Relaxed point defects in Cu2HgSnTe4 (I-42m)

Each is one defect in a periodic cell, named by the atoms that it adds and removes. Nearby atoms may have rearranged, and its site needn't be the most stable one. Unless it was free, the lattice is the bulk crystal's, which may come from another functional.

One interstitial Cl atom (ClCu12Hg6Sn6Te24, charge -1), relaxed in r2SCAN:
49
Lattice="3.1295 -9.3886 -6.182 3.1295 9.3886 -6.182 9.3886 -3.1295 6.182" pbc="T T T"
Cu 6.233 -3.164 -9.228
Te 7.878 1.434 -7.991
Te 4.746 4.711 -7.965
Te 7.864 -4.688 -7.93
Te 4.728 -1.569 -7.87
Te 11.044 -1.539 -7.706
Hg 9.361 3.063 -6.258
Sn 6.268 -6.18 -6.17
Sn 6.261 0.051 -6.158
Hg 9.368 -3.104 -6.085
Sn 12.556 0.038 -6.036
Te 7.762 4.509 -4.479
Te 4.519 7.796 -4.46
Te 7.842 -7.643 -4.418
Te 4.709 -4.684 -4.416
Te 11.018 -4.693 -4.363
Te 7.789 -1.497 -4.373
Te 14.144 -1.521 -4.365
Te 4.672 1.568 -4.42
Te 10.98 1.604 -4.382
Cu 6.363 -9.491 -3.193
Cu 6.289 -3.158 -3.089
Cu 12.619 -3.145 -3.062
Cu 3.096 -0.002 -3.148
Cu 9.464 -0.025 -3.093
Cu 3.228 -6.281 -3.029
Cu 9.443 -6.22 -3.018
Cu 6.266 3.037 -3.039
Cu 12.523 3.147 -3.013
Te 4.639 -1.599 -1.893
Te 11.004 -1.597 -1.766
Te 7.956 1.599 -1.759
Te 10.884 4.739 -1.819
Te 10.944 -7.869 -1.712
Te 7.861 -4.652 -1.724
Te 1.636 1.594 -1.728
Hg 6.213 0.133 -0.172
Hg 12.465 -6.229 0.033
Sn 3.148 -3.078 0.048
Sn 9.427 -3.091 0.005
Hg 12.522 0.092 -0.027
Sn 9.431 3.194 0.031
Cl 4.697 -1.574 1.544
Te 7.983 -1.509 1.721
Te 10.892 -4.675 1.773
Te 10.933 1.593 1.786
Cu 6.222 -3.114 2.9
Cu 9.461 0 3.15
Hg 9.307 -3.102 6.122

One interstitial Cl atom (ClCu12Hg6Sn6Te24, charge +1), loosely relaxed in r2SCAN:
49
Lattice="3.1295 -9.3886 -6.182 3.1295 9.3886 -6.182 9.3886 -3.1295 6.182" pbc="T T T"
Cu 6.191 -3.055 -9.29
Cu 9.404 -0.035 -9.267
Cu 6.285 3.09 -9.266
Te 10.994 -1.56 -7.988
Te 7.818 1.524 -7.955
Te 7.678 -4.56 -7.857
Te 4.7 4.635 -7.923
Te 4.641 -1.55 -7.842
Hg 9.425 -3.037 -6.18
Sn 12.425 0.029 -6.185
Sn 6.182 6.3 -6.192
Sn 6.228 -6.278 -6.149
Sn 6.245 0.077 -6.145
Hg 3.398 3.36 -5.819
Te 10.936 -4.727 -4.455
Te 14.062 -1.49 -4.477
Te 10.892 1.639 -4.482
Te 7.799 -7.807 -4.394
Te 4.721 -4.722 -4.387
Te 7.772 -1.524 -4.434
Te 7.768 4.8 -4.448
Te 4.656 7.859 -4.43
Te 4.766 1.512 -4.223
Cu 12.66 -3.273 -3.326
Cu 8.987 0.391 -3.34
Cu 9.414 -6.3 -3.077
Cu 6.293 -3.152 -3.085
Cu 6.088 3.421 -3.106
Cu 3.133 -0.095 -3.014
Cu 12.442 3.023 -2.965
Te 10.926 -7.886 -1.751
Te 7.894 -4.669 -1.798
Te 1.602 1.551 -1.765
Te 7.527 1.821 -1.782
Te 4.706 -1.642 -1.724
Te 10.886 4.651 -1.746
Cl 9.908 -0.246 -1.361
Te 11.691 -2.199 -1.263
Hg 6.192 -6.143 -0.073
Hg 6.228 -0.004 0.025
Sn 9.316 3.113 -0.023
Hg 12.415 -6.332 0.087
Sn 9.469 -3.31 0.101
Te 7.909 -1.595 1.714
Te 10.859 1.632 1.832
Te 10.921 -4.819 1.945
Cu 6.315 -3.112 3.046
Cu 9.399 -0.052 3.135
Hg 9.319 -3.104 6.133

One interstitial Cl atom (ClCu12Hg6Sn6Te24, atomic moments summing to 0.7 μB), loosely relaxed in r2SCAN:
49
Lattice="3.1295 -9.3886 -6.182 3.1295 9.3886 -6.182 9.3886 -3.1295 6.182" pbc="T T T"
Cu 6.232 -3.094 -9.338
Cu 9.394 -0.024 -9.269
Cu 6.266 3.096 -9.276
Te 10.969 -1.562 -7.969
Te 7.802 1.531 -7.951
Te 4.728 -1.584 -7.894
Te 4.687 4.639 -7.92
Te 7.679 -4.563 -7.844
Sn 12.424 0.041 -6.185
Sn 6.212 -6.258 -6.147
Hg 9.41 -3.041 -6.149
Sn 6.247 0.048 -6.142
Hg 3.353 3.286 -5.878
Te 10.959 -4.733 -4.451
Te 14.072 -1.5 -4.51
Te 10.877 1.611 -4.458
Te 7.75 4.789 -4.463
Te 4.666 7.862 -4.452
Te 7.783 -7.792 -4.405
Te 4.69 -4.696 -4.402
Te 7.773 -1.535 -4.41
Te 4.789 1.507 -4.217
Cu 12.683 -3.276 -3.337
Cu 8.997 0.354 -3.282
Cu 9.408 -6.292 -3.084
Cu 6.284 -3.169 -3.07
Cu 6.08 3.439 -3.106
Cu 3.134 -0.103 -3.039
Cu 12.44 3.026 -2.981
Te 7.893 -4.667 -1.78
Te 1.617 1.565 -1.788
Te 7.499 1.835 -1.794
Te 10.923 -7.852 -1.732
Te 4.715 -1.625 -1.725
Te 10.871 4.64 -1.749
Cl 9.907 -0.256 -1.298
Te 11.845 -2.305 -1.178
Hg 6.214 -6.15 -0.067
Sn 3.059 -3.084 -0.032
Hg 6.269 -0.006 0.032
Sn 9.309 3.069 -0.029
Hg 12.401 -6.241 0.076
Sn 9.465 -3.156 0.064
Te 7.84 -1.563 1.796
Te 10.873 1.605 1.818
Te 10.875 -4.781 1.923
Cu 6.267 -3.142 3.061
Cu 9.387 -0.024 3.155
Hg 9.338 -3.105 6.088
